Relaxed structures from a DFT study of N on O's site in a stack of monoclinic HfO2(001) between TaN(001) electrodes

They can include metastable forms and reference structures, such as a clean host or a free molecule. Learned potentials proposed many of the starting structures, and made any amorphous part.

A periodic cell (Hf60N66O119Ta65), relaxed in r2SCAN:
310
Lattice="11.465 0 0 0.1213 11.555 0 -0.4724 -0.1275 27.6599" pbc="T T T"
N 3.846 3.548 0.007
Ta 5.299 8.222 -0.002
N 7.365 8.988 0.02
Ta 2.676 10.18 0.031
Ta 6.729 11.189 -0.002
Ta 11.339 0.085 0.075
Ta 8.781 2.317 0.05
Ta 1.739 3.228 0.086
Ta 5.955 3.789 0.106
Ta 10.233 4.679 0.143
Ta 7.611 6.76 0.058
Ta 0.947 7.444 0.144
Ta 9.676 9.295 0.122
N 9.241 11.5 0.101
N 8.089 4.417 0.168
N 0.941 5.225 0.156
Ta 3.137 5.75 0.228
N 3.086 7.946 0.233
Ta 6.178 1.66 1.97
Ta 5.795 6.4 2.037
Ta 9.945 7.318 2.049
Ta 0.279 9.732 2.043
Ta 4.596 10.716 2.025
Ta 2.134 0.676 2.132
Ta 10.679 2.656 2.059
N 6.897 11.082 2.136
Ta 9.223 0.038 2.216
N 11.372 0.483 2.157
N 8.378 2.019 2.177
N 1.45 3.014 2.189
Ta 3.588 3.711 2.194
N 5.981 3.974 2.219
N 10.342 4.965 2.228
N 3.871 5.822 2.247
N 7.953 6.588 2.177
N 5.13 8.519 2.168
Ta 7.378 8.809 2.211
N 2.464 9.969 2.193
N 4.087 1.449 2.288
Ta 8.206 4.184 2.337
Ta 1.137 5.278 2.308
N 0.58 7.535 2.323
Ta 2.746 7.683 2.27
N 9.497 9.477 2.323
N 4.636 10.481 4.218
N 1.927 0.979 4.287
N 6.338 1.785 4.27
N 10.912 2.568 4.311
N 3.917 3.522 4.32
Ta 6.192 3.91 4.338
Ta 10.113 4.507 4.296
N 8.056 4.981 4.29
N 5.595 6.208 4.346
Ta 7.773 6.99 4.306
N 7.445 9.222 4.278
N 0.432 9.731 4.27
Ta 2.542 10.343 4.345
N 8.756 0.01 4.4
Ta 11.108 0.402 4.356
Ta 8.543 2.156 4.383
Ta 1.701 3.255 4.358
N 0.636 5.138 4.357
Ta 3.347 5.774 4.37
N 9.983 7.274 4.359
N 2.981 8.021 4.405
Ta 5.341 8.38 4.353
Ta 9.729 9.578 4.429
Ta 6.674 11.197 4.436
Ta 4.213 1.183 4.48
Ta 0.748 7.294 4.484
Ta 8.165 4.268 6.274
N 0.179 0.632 6.445
N 10.343 4.637 6.415
N 7.996 6.622 6.444
Ta 7.258 8.75 6.359
Ta 2.295 0.79 6.462
Ta 10.565 2.434 6.518
N 1.459 3.019 6.491
Ta 3.571 3.846 6.46
N 5.974 4.019 6.498
Ta 1.026 5.175 6.453
N 3.777 5.979 6.524
Ta 2.685 7.784 6.519
N 0.562 7.961 6.519
N 4.981 8.442 6.492
N 9.469 9.248 6.541
Ta 0.136 10.021 6.458
N 2.454 10.101 6.473
Ta 4.727 10.605 6.475
N 7.004 10.963 6.528
Ta 8.964 -0.003 6.598
Ta 6.257 1.587 6.569
N 4.157 1.864 6.566
N 8.342 2.17 6.613
Ta 5.793 6.326 6.613
Ta 10.111 6.894 6.578
Ta 11.136 0.462 8.518
Ta 4.289 0.893 8.545
N 8.138 4.384 8.491
Ta 10.182 4.865 8.513
Ta 3.016 5.814 8.525
Ta 0.602 7.201 8.545
N 2.042 0.924 8.597
Ta 1.899 3.165 8.646
N 3.856 3.783 8.593
Ta 6.016 4.175 8.611
Ta 7.669 6.559 8.604
Ta 5.405 8.355 8.564
N 7.383 8.822 8.57
Ta 9.561 9.549 8.6
N 0.115 9.732 8.637
Ta 2.093 10.314 8.553
N 4.717 10.352 8.601
Ta 6.865 11.089 8.629
Ta 8.487 1.945 8.724
N 2.642 8.094 8.749
N 6.281 1.77 8.835
N 10.565 2.675 8.761
N 0.938 5.049 8.79
N 9.879 7.056 8.786
N 5.434 6.21 8.903
N 8.935 -0.033 8.963
O -0.125 1.054 10.579
O 10.028 4.837 10.576
O 5.136 8.238 10.618
O 9.414 8.963 10.637
O 1.745 10.135 10.636
O 4.179 0.086 10.671
N 2.316 2.91 10.665
O 6.339 4.212 10.728
O 3.217 6.132 10.689
O 6.863 10.74 10.666
O 0.419 7.346 10.803
Hf 2.296 8.097 10.826
O 7.676 6.649 10.854
Hf 9.782 6.836 10.914
Hf 10.649 2.973 11.049
Hf 5.672 6.184 11.121
Hf 5.103 10.027 11.588
Hf 3.432 1.585 11.654
Hf 7.209 2.645 11.681
Hf 2.511 4.572 11.836
Hf 8.432 10.177 11.816
Hf 0.572 11.274 11.885
O 5.287 2.188 12.211
O 0.539 4.279 12.257
O 3.37 9.029 12.313
O 10.041 11.177 12.349
O 9.22 2.849 12.618
O 4.47 5.012 12.687
O 2.163 0.421 12.803
O 6.754 9.652 12.924
O 7.612 0.642 13.021
O 9.919 5.705 13.132
O 5.681 7.179 13.062
O 0.841 9.634 13.172
O 3.015 2.957 13.267
O 9.125 8.552 13.312
O -0.041 1.358 13.431
O 2.185 6.075 13.402
O 6.965 3.728 13.452
O 4.646 10.908 13.451
Hf 9.444 1.026 13.957
Hf 4.972 3.314 14.007
Hf 0.284 5.457 13.966
Hf 2.748 10.108 13.997
Hf 7.224 7.949 14.12
Hf 8.714 4.392 14.293
Hf 4.048 6.527 14.26
Hf 10.82 9.014 14.427
Hf 6.401 11.298 14.44
Hf 1.634 1.907 14.458
O 7.782 6.141 14.782
O 3.281 8.372 14.829
O 5.454 1.556 14.892
O 0.815 3.75 14.88
O 10.078 10.819 14.91
O 0.264 7.26 15.158
O 9.516 2.63 15.322
O 4.976 4.946 15.327
O 2.6 0.264 15.393
O 7.294 9.578 15.427
O 7.952 0.572 15.681
O 10.317 5.104 15.68
O 5.782 7.487 15.687
O 1.227 9.743 15.676
O 3.433 2.834 15.764
O 2.92 6.194 16.092
O 0.612 1.613 16.248
O 7.545 3.98 16.151
O 9.823 8.606 16.228
O 5.284 10.887 16.198
Hf 6.618 5.759 16.609
Hf 2.087 8.045 16.556
Hf 4.289 1.169 16.67
Hf 11.178 3.438 16.662
Hf 8.952 10.466 16.68
Hf 7.998 2.214 17.03
Hf 3.444 4.477 17.044
Hf 10.322 6.771 16.971
Hf 1.268 11.362 17.048
Hf 5.806 9.104 17.053
O 8.34 6.443 17.415
O 3.796 8.723 17.432
O 10.723 11.125 17.427
O 6.032 1.798 17.514
O 1.464 4.081 17.49
O 0.751 7.035 17.862
O 3.012 0.122 18.012
O 9.898 2.41 18.02
O 5.348 4.747 17.992
O 7.679 9.38 17.993
O 1.525 9.487 18.228
O 8.315 0.298 18.291
O 10.64 4.864 18.284
O 6.096 7.197 18.33
O 3.781 2.596 18.389
O 3.08 5.543 18.829
O 0.774 0.844 18.947
O 7.649 3.229 18.875
O 9.983 7.679 18.857
O 5.417 10.17 18.856
Hf 3.412 9.799 19.209
Hf 10.234 0.529 19.268
Hf 5.656 2.873 19.333
Hf 1.065 5.189 19.259
Hf 7.984 7.446 19.263
Hf 0.249 8.459 19.576
Hf 7.149 10.853 19.641
Hf 2.482 1.631 19.741
Hf 9.406 3.858 19.692
Hf 4.811 6.158 19.697
O 10.579 10.142 19.847
O 8.465 5.647 20.107
O 3.978 8.007 20.077
O 6.213 1.146 20.226
O 1.584 3.464 20.2
O 1.215 6.845 20.471
O 7.998 9.14 20.515
O 3.401 -0.085 20.602
O 10.292 2.18 20.676
O 5.708 4.495 20.657
O 1.95 9.398 20.749
O 8.72 0.127 20.882
O 10.993 4.772 20.901
O 6.521 7.013 21.014
O 4.199 2.476 21.081
O 3.632 5.786 21.492
O 10.708 8.122 21.513
O 6.108 10.566 21.492
O 1.524 1.356 21.564
O 8.26 3.456 21.616
Hf 2.741 7.641 21.773
Hf 9.725 9.865 21.774
Hf 0.434 3.095 21.945
Hf 7.371 5.259 21.909
Hf 5.108 0.834 22.048
O 0.037 10.912 22.111
Hf 2.126 11.006 22.129
Hf 6.444 8.754 22.175
Hf 8.712 1.592 22.291
Hf 4.186 4.146 22.511
Hf 10.792 6.289 22.46
O 4.507 8.192 22.749
O 8.863 6.02 22.981
O 8.31 8.912 22.992
O 6.827 1.38 23.093
O 2.241 3.451 23.065
O 1.477 6.711 23.188
O 2.268 9.136 23.245
O 3.998 11.184 23.196
O 5.901 5.046 23.291
O 10.449 2.02 23.364
O -0.028 4.522 23.383
O 9.162 11.311 23.444
O 4.52 2.225 23.739
Hf -0.391 -0.042 24.077
O 1.576 0.442 24.055
O 6.151 9.453 24.096
O 10.793 7.081 24.332
O 3.569 5.089 24.376
Hf 4.088 9.394 24.418
O 11.119 9.62 24.391
Hf 1.57 5.036 24.571
Hf 2.719 1.883 24.746
Hf 1.033 8.282 24.706
Hf 7.963 10.111 24.663
Hf 6.119 1.839 25.229
Hf 5.299 5.79 25.347
Hf 10.189 2.732 25.54
O 1.212 3.136 25.522
Hf 9.205 6.69 25.482
O 8.214 2.233 25.555
O 7.209 6.411 25.57
O 4.564 7.775 25.557
O 6.757 11.394 25.615
O 5.718 3.787 25.715
O 9.837 4.733 25.68
O 8.914 8.806 25.728
O 2.388 9.533 25.662
O 10.629 0.649 25.817
O 1.45 6.575 25.902
N -0.003 9.393 27.409
N 4.314 10.399 27.448
N 6.077 1.633 27.457
N 5.005 5.852 27.512
N 1.533 0.755 27.616
Ta 3.782 1.162 27.591
N 10.538 2.497 27.588
N 9.47 6.842 27.569

A periodic cell (Hf60N66O119Ta65), relaxed in r2SCAN:
310
Lattice="11.465 0 0 0.1213 11.555 0 -0.4724 -0.1275 27.6599" pbc="T T T"
N 3.854 3.562 0.027
Ta 7.638 6.768 0.048
Ta 5.316 8.229 0
N 7.381 8.991 0.02
Ta 2.726 10.204 0.026
Ta 11.322 0.101 0.076
Ta 8.796 2.335 0.055
Ta 1.74 3.255 0.078
Ta 5.971 3.805 0.105
Ta 10.253 4.708 0.144
Ta 0.941 7.475 0.138
Ta 9.677 9.303 0.113
N 9.238 11.526 0.099
N 8.109 4.435 0.168
N 0.95 5.248 0.156
Ta 3.139 5.767 0.224
N 3.092 7.958 0.236
Ta 6.193 1.678 1.976
Ta 5.813 6.417 2.029
Ta 9.97 7.339 2.039
Ta 4.61 10.728 2.024
Ta 2.152 0.696 2.131
Ta 10.696 2.684 2.055
Ta 0.287 9.764 2.051
N 6.914 11.107 2.14
Ta 9.233 0.057 2.216
N 11.384 0.514 2.158
N 8.399 2.046 2.186
N 1.465 3.039 2.183
Ta 3.597 3.737 2.212
N 6.005 3.995 2.218
N 10.359 4.994 2.23
N 3.892 5.839 2.239
N 7.972 6.628 2.168
N 5.141 8.539 2.169
Ta 7.38 8.835 2.217
N 2.474 9.995 2.19
N 4.102 1.465 2.288
Ta 8.229 4.206 2.34
Ta 1.154 5.3 2.306
N 0.606 7.569 2.314
Ta 2.764 7.698 2.275
N 9.504 9.497 2.314
N 4.658 10.513 4.216
N 1.94 1.004 4.288
N 6.352 1.815 4.272
N 10.925 2.595 4.315
N 3.947 3.553 4.318
Ta 6.212 3.941 4.344
Ta 10.134 4.542 4.309
N 8.076 5.007 4.287
N 5.606 6.238 4.345
Ta 7.784 7.015 4.301
N 9.994 7.33 4.313
N 7.467 9.248 4.283
N 0.451 9.754 4.273
N 8.784 0.042 4.402
Ta 11.126 0.43 4.359
Ta 8.563 2.185 4.394
Ta 1.72 3.263 4.36
N 0.671 5.164 4.351
Ta 3.369 5.806 4.369
N 3.013 8.051 4.402
Ta 5.357 8.409 4.354
Ta 9.744 9.601 4.426
Ta 2.557 10.368 4.352
Ta 4.228 1.208 4.481
Ta 0.764 7.333 4.483
Ta 6.695 11.224 4.46
Ta 8.179 4.306 6.282
Ta 3.587 3.878 6.439
N 10.36 4.659 6.433
Ta 1.04 5.193 6.446
N 8.013 6.666 6.439
Ta 7.276 8.781 6.36
N 0.179 0.672 6.461
Ta 2.31 0.816 6.464
Ta 10.575 2.482 6.539
N 1.49 3.041 6.509
N 5.995 4.043 6.507
N 3.799 6.007 6.529
Ta 10.129 6.898 6.517
Ta 2.691 7.803 6.51
N 0.558 7.993 6.509
N 5.005 8.457 6.5
N 9.486 9.294 6.53
Ta 0.155 10.055 6.46
N 2.472 10.126 6.488
Ta 4.741 10.62 6.481
N 7.039 10.992 6.549
Ta 8.999 0.019 6.604
Ta 6.275 1.601 6.566
N 4.174 1.889 6.564
N 8.357 2.21 6.637
Ta 5.821 6.346 6.626
Ta 11.138 0.49 8.544
Ta 4.315 0.908 8.545
N 8.145 4.437 8.501
Ta 10.171 4.952 8.539
Ta 3.029 5.823 8.53
Ta 0.597 7.222 8.517
N 2.075 0.94 8.599
N 3.867 3.803 8.564
Ta 6.05 4.22 8.628
Ta 7.718 6.613 8.648
Ta 5.424 8.363 8.579
N 7.395 8.846 8.572
Ta 9.591 9.472 8.616
N 0.126 9.764 8.632
Ta 2.094 10.341 8.575
N 4.742 10.37 8.597
Ta 6.904 11.092 8.645
Ta 8.498 1.937 8.735
Ta 1.904 3.219 8.676
N 9.896 7.145 8.67
N 2.633 8.102 8.749
N 6.306 1.767 8.827
N 10.537 2.727 8.775
N 0.946 5.091 8.767
N 5.45 6.224 8.922
N 9.089 11.502 8.962
O -0.087 1.153 10.601
O 10.073 4.998 10.58
O 5.123 8.248 10.617
O 1.754 10.165 10.627
O 4.2 0.118 10.659
N 2.312 2.969 10.656
O 6.325 4.196 10.718
O 3.168 6.141 10.693
O 0.439 7.377 10.657
O 9.472 8.911 10.651
O 6.873 10.699 10.66
O 7.684 6.678 10.85
Hf 2.293 8.11 10.835
Hf 10.597 3.071 11.057
Hf 5.726 6.194 11.141
Hf 9.939 6.927 11.442
Hf 3.393 1.598 11.639
Hf 5.085 10.04 11.601
Hf 7.185 2.591 11.703
Hf 8.424 10.098 11.82
Hf 2.495 4.609 11.891
Hf 0.536 11.306 11.89
O 5.244 2.179 12.205
O 9.984 11.212 12.23
O 0.499 4.32 12.253
O 3.36 9.037 12.313
O 9.192 2.793 12.599
O 4.468 4.999 12.698
O 2.148 0.443 12.785
O 6.711 9.646 12.933
O 7.555 0.642 12.999
O 9.721 5.532 13.114
O 5.657 7.166 13.059
O 9.018 8.406 13.173
O 0.843 9.694 13.173
O 2.985 2.951 13.262
O 6.921 3.677 13.449
O 4.616 10.926 13.444
O -0.069 1.26 13.493
O 2.188 6.021 13.473
Hf 0.163 5.564 13.926
Hf 9.408 0.933 13.95
Hf 4.93 3.287 14.015
Hf 2.726 10.108 14.009
Hf 7.193 7.9 14.118
Hf 8.643 4.299 14.337
Hf 4.032 6.501 14.292
Hf 10.887 8.762 14.293
Hf 6.378 11.269 14.436
Hf 1.6 1.913 14.467
O 9.916 10.628 14.726
O 7.719 6.083 14.804
O 3.264 8.356 14.826
O 5.443 1.536 14.9
O 0.776 3.736 14.86
O 9.485 2.563 15.328
O 4.96 4.901 15.347
O 0.353 7.185 15.329
O 2.582 0.249 15.393
O 7.242 9.529 15.413
O 7.945 0.51 15.664
O 10.272 5.096 15.659
O 5.745 7.442 15.702
O 1.227 9.705 15.666
O 3.415 2.808 15.765
O 2.96 6.189 16.146
O 9.76 8.472 16.105
O 7.503 3.917 16.182
O 5.257 10.856 16.189
O 0.608 1.596 16.267
Hf 11.181 3.426 16.623
Hf 6.607 5.723 16.619
Hf 2.068 8.014 16.568
Hf 8.97 10.354 16.581
Hf 4.279 1.141 16.665
Hf 7.997 2.144 17.029
Hf 10.329 6.731 16.993
Hf 5.791 9.072 17.04
Hf 1.265 11.322 17.019
Hf 3.439 4.448 17.053
O 10.707 11.079 17.348
O 8.335 6.386 17.433
O 3.791 8.707 17.442
O 6.022 1.748 17.527
O 1.455 4.071 17.489
O 0.759 7.008 17.939
O 3.003 0.091 18.011
O 9.892 2.384 18.01
O 5.339 4.709 18.018
O 7.676 9.332 17.963
O 1.514 9.466 18.228
O 8.313 0.249 18.256
O 10.636 4.839 18.28
O 6.086 7.164 18.335
O 3.769 2.563 18.391
O 9.972 7.696 18.837
O 5.416 10.148 18.849
O 0.759 0.806 18.927
O 7.646 3.185 18.884
O 3.076 5.504 18.858
Hf 10.219 0.506 19.213
Hf 7.977 7.424 19.244
Hf 3.411 9.776 19.196
Hf 5.65 2.847 19.328
Hf 1.061 5.166 19.262
Hf 0.252 8.434 19.582
Hf 7.15 10.832 19.605
Hf 2.464 1.593 19.722
Hf 9.401 3.828 19.673
Hf 4.812 6.126 19.699
O 10.593 10.136 19.83
O 8.476 5.629 20.108
O 3.975 7.977 20.079
O 6.219 1.122 20.227
O 1.579 3.429 20.199
O 1.185 6.806 20.527
O 7.991 9.127 20.498
O 3.52 11.452 20.601
O 10.288 2.149 20.664
O 5.711 4.467 20.678
O 1.953 9.371 20.747
O 8.719 0.111 20.858
O 10.988 4.738 20.9
O 6.529 6.994 21.013
O 4.201 2.453 21.083
O 3.636 5.765 21.504
O 10.686 8.112 21.503
O 6.105 10.546 21.48
O 1.502 1.321 21.555
O 8.268 3.441 21.62
Hf 9.712 9.861 21.739
Hf 2.751 7.62 21.768
Hf 0.433 3.069 21.934
Hf 7.397 5.25 21.906
Hf 5.119 0.813 22.034
O 0.042 10.844 22.141
Hf 2.128 10.983 22.122
Hf 6.452 8.739 22.157
Hf 8.721 1.577 22.266
Hf 10.832 6.279 22.433
Hf 4.213 4.126 22.498
O 4.519 8.17 22.751
O 8.895 6.004 22.985
O 8.314 8.903 22.982
O 6.839 1.362 23.093
O 2.258 3.417 23.074
O 1.498 6.692 23.2
O 2.28 9.119 23.243
O 3.997 11.179 23.199
O 5.92 5.042 23.295
O 10.447 2.013 23.359
O -0.006 4.508 23.382
O 9.177 11.292 23.43
O 4.542 2.219 23.738
O 1.578 0.436 24.05
Hf -0.388 -0.061 24.084
O 6.157 9.46 24.083
O 10.811 7.101 24.305
O 3.586 5.074 24.376
Hf 4.104 9.384 24.4
O -0.302 9.634 24.513
Hf 1.59 5.029 24.565
Hf 7.964 10.112 24.645
Hf 2.723 1.882 24.714
Hf 1.063 8.273 24.712
Hf 6.132 1.846 25.213
Hf 5.315 5.792 25.325
Hf 9.222 6.701 25.441
Hf 10.203 2.745 25.514
O 1.224 3.131 25.525
O 8.228 2.254 25.562
O 7.225 6.417 25.563
O 4.589 7.774 25.56
O 6.774 11.408 25.613
O 5.735 3.793 25.72
O 9.854 4.745 25.68
O 8.911 8.812 25.72
O 2.429 9.529 25.666
O 10.639 0.675 25.816
O 1.461 6.572 25.907
N 0.019 9.431 27.439
N 4.345 10.428 27.447
N 6.092 1.654 27.459
N 5.026 5.866 27.502
N 9.492 6.861 27.541
N 1.549 0.756 27.625
Ta 3.8 1.182 27.597
N 10.545 2.53 27.572
Ta 6.282 11.088 27.656

A periodic cell (Hf60N66O119Ta65), relaxed in r2SCAN:
310
Lattice="11.465 0 0 0.1213 11.555 0 -0.4724 -0.1275 27.6599" pbc="T T T"
Ta 8.806 2.325 0.05
N 3.857 3.543 0.035
Ta 7.63 6.775 0.049
N 7.379 9.005 0.006
Ta 2.691 10.204 0.018
Ta 11.358 0.102 0.06
Ta 1.741 3.274 0.083
Ta 5.988 3.797 0.111
Ta 10.24 4.696 0.144
Ta 0.979 7.444 0.138
Ta 9.702 9.317 0.114
N 9.281 11.527 0.099
N 8.104 4.425 0.17
N 0.957 5.249 0.152
Ta 3.167 5.752 0.224
N 3.105 7.943 0.23
Ta 6.2 1.684 1.979
Ta 5.813 6.417 2.03
Ta 9.95 7.335 2.043
Ta 0.304 9.742 2.031
Ta 4.629 10.735 2.035
N 11.407 0.49 2.115
Ta 2.169 0.692 2.143
Ta 10.701 2.674 2.058
N 6.935 11.109 2.139
Ta 9.234 0.081 2.24
N 8.394 2.054 2.185
N 1.469 3.029 2.182
Ta 3.601 3.731 2.219
N 5.999 3.996 2.227
N 10.356 4.98 2.226
N 3.892 5.836 2.246
N 7.963 6.602 2.173
N 5.166 8.537 2.168
Ta 7.42 8.828 2.196
N 2.493 9.983 2.173
N 4.114 1.468 2.299
Ta 8.221 4.206 2.344
Ta 1.156 5.298 2.306
N 0.597 7.548 2.309
Ta 2.768 7.698 2.269
N 9.529 9.513 2.314
N 4.672 10.505 4.218
Ta 11.126 0.413 4.287
N 1.927 1.011 4.303
N 6.348 1.807 4.278
N 10.911 2.591 4.32
N 3.942 3.548 4.325
Ta 6.207 3.936 4.347
Ta 10.128 4.542 4.299
N 8.071 5.007 4.301
N 5.61 6.241 4.349
Ta 7.792 7.016 4.308
N 9.999 7.326 4.316
N 7.482 9.25 4.265
N 0.467 9.736 4.257
Ta 2.571 10.368 4.325
N 8.82 0.053 4.447
Ta 8.566 2.195 4.402
Ta 1.716 3.264 4.356
N 0.666 5.161 4.35
Ta 3.373 5.803 4.374
N 3.021 8.049 4.401
Ta 5.371 8.408 4.36
Ta 9.756 9.603 4.417
Ta 6.712 11.216 4.447
Ta 4.221 1.194 4.487
Ta 0.774 7.33 4.471
Ta 8.175 4.291 6.29
Ta 3.575 3.869 6.442
N 10.349 4.713 6.42
Ta 1.045 5.194 6.447
N 8.02 6.678 6.441
Ta 7.277 8.798 6.356
N -0.022 0.662 6.46
Ta 2.257 0.805 6.475
N 1.462 3.034 6.506
N 5.985 4.033 6.513
N 3.801 6.004 6.533
Ta 10.145 6.903 6.51
Ta 2.694 7.8 6.508
N 0.567 7.987 6.504
N 5.022 8.464 6.499
N 9.516 9.334 6.529
Ta 0.211 10.04 6.453
N 2.493 10.113 6.468
Ta 4.709 10.624 6.475
N 7.067 11.012 6.54
Ta 6.254 1.58 6.564
N 4.132 1.869 6.56
N 8.362 2.183 6.627
Ta 10.574 2.557 6.561
Ta 5.826 6.344 6.628
Ta 9.073 0.044 6.668
Ta 4.305 0.898 8.539
N 8.147 4.427 8.507
Ta 10.184 4.946 8.547
Ta 3.028 5.825 8.532
Ta 0.599 7.225 8.518
Ta 11.139 0.476 8.588
N 2.047 0.954 8.601
N 3.858 3.801 8.564
Ta 6.045 4.216 8.631
Ta 7.722 6.604 8.645
Ta 5.438 8.365 8.574
N 7.411 8.842 8.572
Ta 9.584 9.457 8.626
N 0.116 9.746 8.635
Ta 2.073 10.344 8.565
N 4.786 10.382 8.581
Ta 6.967 11.099 8.639
Ta 8.484 1.954 8.747
Ta 1.899 3.209 8.686
N 9.898 7.147 8.653
N 2.641 8.108 8.745
N 6.287 1.756 8.818
N 10.541 2.731 8.792
N 0.949 5.09 8.77
N 5.453 6.221 8.923
N 9.006 -0.038 9.013
O -0.079 1.164 10.621
O 10.075 5.005 10.583
O 5.131 8.25 10.613
O 1.744 10.164 10.632
O 4.192 0.107 10.651
N 2.326 2.971 10.658
O 6.321 4.19 10.72
O 3.167 6.143 10.694
O 0.438 7.375 10.659
O 9.47 8.899 10.656
O 6.875 10.696 10.659
Hf 2.292 8.118 10.83
O 7.687 6.672 10.85
Hf 10.595 3.079 11.067
Hf 5.732 6.193 11.139
Hf 9.948 6.928 11.458
Hf 3.398 1.593 11.638
Hf 5.092 10.038 11.598
Hf 7.187 2.589 11.711
Hf 8.426 10.098 11.818
Hf 2.502 4.61 11.893
Hf 0.54 11.303 11.899
O 5.247 2.171 12.207
O 9.987 11.208 12.235
O 0.503 4.317 12.255
O 3.364 9.036 12.309
O 9.196 2.791 12.609
O 4.471 4.996 12.7
O 2.154 0.441 12.789
O 6.719 9.644 12.934
O 7.558 0.641 13.001
O 9.727 5.526 13.12
O 5.661 7.164 13.06
O 9.024 8.4 13.176
O 0.848 9.692 13.179
O 2.989 2.946 13.263
O 4.622 10.921 13.444
O -0.065 1.251 13.507
O 6.923 3.675 13.454
O 2.193 6.012 13.48
Hf 0.169 5.557 13.933
Hf 9.411 0.927 13.956
Hf 4.931 3.282 14.018
Hf 2.734 10.102 14.009
Hf 7.197 7.896 14.119
Hf 8.647 4.293 14.343
Hf 4.038 6.496 14.295
Hf 10.891 8.757 14.297
Hf 6.383 11.264 14.438
Hf 1.607 1.908 14.472
O 9.921 10.622 14.731
O 7.723 6.079 14.807
O 3.269 8.35 14.826
O 5.447 1.531 14.902
O 0.779 3.729 14.863
O 9.489 2.556 15.334
O 0.358 7.178 15.333
O 2.588 0.242 15.395
O 4.965 4.895 15.35
O 7.247 9.523 15.415
O 7.949 0.504 15.667
O 10.276 5.09 15.663
O 5.748 7.436 15.703
O 1.232 9.699 15.67
O 3.419 2.803 15.766
O 9.766 8.466 16.11
O 7.508 3.912 16.186
O 2.966 6.185 16.15
O 5.261 10.85 16.19
O 0.617 1.591 16.274
Hf 11.186 3.419 16.627
Hf 6.611 5.718 16.621
Hf 2.072 8.008 16.57
Hf 8.974 10.348 16.584
Hf 4.283 1.134 16.667
Hf 8.002 2.138 17.032
Hf 10.333 6.724 16.996
Hf 5.795 9.066 17.041
Hf 1.269 11.315 17.022
Hf 3.443 4.443 17.055
O 8.339 6.38 17.435
O 3.795 8.701 17.443
O 10.711 11.074 17.351
O 6.026 1.741 17.53
O 1.46 4.067 17.49
O 0.763 7.002 17.94
O 3.008 0.085 18.013
O 9.897 2.377 18.014
O 5.344 4.703 18.021
O 7.68 9.326 17.966
O 1.518 9.459 18.231
O 8.318 0.243 18.258
O 10.64 4.832 18.283
O 6.089 7.158 18.337
O 3.773 2.557 18.392
O 9.976 7.687 18.841
O 0.764 0.796 18.932
O 7.651 3.178 18.887
O 3.08 5.497 18.861
O 5.421 10.142 18.851
Hf 10.223 0.498 19.217
Hf 7.981 7.417 19.247
Hf 3.416 9.769 19.198
Hf 5.655 2.84 19.33
Hf 1.066 5.16 19.265
Hf 0.257 8.427 19.584
Hf 7.155 10.825 19.607
Hf 2.469 1.587 19.723
Hf 9.406 3.821 19.676
Hf 4.817 6.119 19.702
O 10.593 10.125 19.831
O 8.479 5.621 20.109
O 3.979 7.971 20.08
O 6.225 1.115 20.229
O 1.582 3.422 20.2
O 1.191 6.8 20.527
O 7.995 9.12 20.501
O 3.524 11.444 20.601
O 10.292 2.142 20.666
O 5.715 4.46 20.681
O 1.957 9.364 20.749
O 8.723 0.103 20.86
O 10.992 4.732 20.904
O 6.532 6.987 21.015
O 4.206 2.445 21.084
O 3.641 5.758 21.506
O 10.692 8.103 21.508
O 6.109 10.538 21.48
O 1.509 1.315 21.556
O 8.27 3.433 21.622
Hf 9.716 9.851 21.741
Hf 2.754 7.613 21.77
Hf 0.437 3.061 21.935
Hf 7.401 5.243 21.908
Hf 5.123 0.805 22.035
O 0.044 10.845 22.134
Hf 2.132 10.976 22.122
Hf 6.454 8.732 22.16
Hf 8.722 1.569 22.268
Hf 10.834 6.271 22.439
Hf 4.218 4.119 22.499
O 4.522 8.165 22.752
O 8.898 5.998 22.984
O 8.316 8.894 22.984
O 6.842 1.351 23.096
O 2.263 3.409 23.073
O 1.498 6.685 23.199
O 2.282 9.111 23.246
O 4 11.172 23.198
O 5.925 5.034 23.297
O 10.449 2.005 23.358
O -0.004 4.497 23.387
O 9.178 11.285 23.432
O 4.546 2.211 23.74
O 1.582 0.428 24.049
Hf -0.385 -0.066 24.076
O 6.158 9.456 24.085
O 10.814 7.088 24.314
O 3.592 5.066 24.374
Hf 4.106 9.377 24.401
O -0.302 9.626 24.494
Hf 1.598 5.02 24.564
Hf 7.967 10.103 24.647
Hf 2.729 1.872 24.714
Hf 1.062 8.265 24.713
Hf 6.136 1.835 25.219
Hf 5.319 5.782 25.327
Hf 10.205 2.742 25.513
O 1.238 3.123 25.529
Hf 9.224 6.7 25.454
O 8.231 2.244 25.558
O 7.228 6.413 25.566
O 4.588 7.765 25.557
O 6.782 11.396 25.623
O 5.734 3.782 25.722
O 9.856 4.741 25.685
O 8.925 8.811 25.721
O 2.425 9.526 25.668
O 10.66 0.677 25.81
O 1.482 6.561 25.901
N 0.02 9.404 27.414
N 6.097 1.641 27.464
N 5.026 5.855 27.506
N 4.333 10.408 27.464
N 1.566 0.737 27.623
Ta 3.807 1.168 27.603
N 10.559 2.526 27.574
N 9.483 6.855 27.554
Ta 4.843 8.101 27.654
Ta 6.276 11.072 27.656
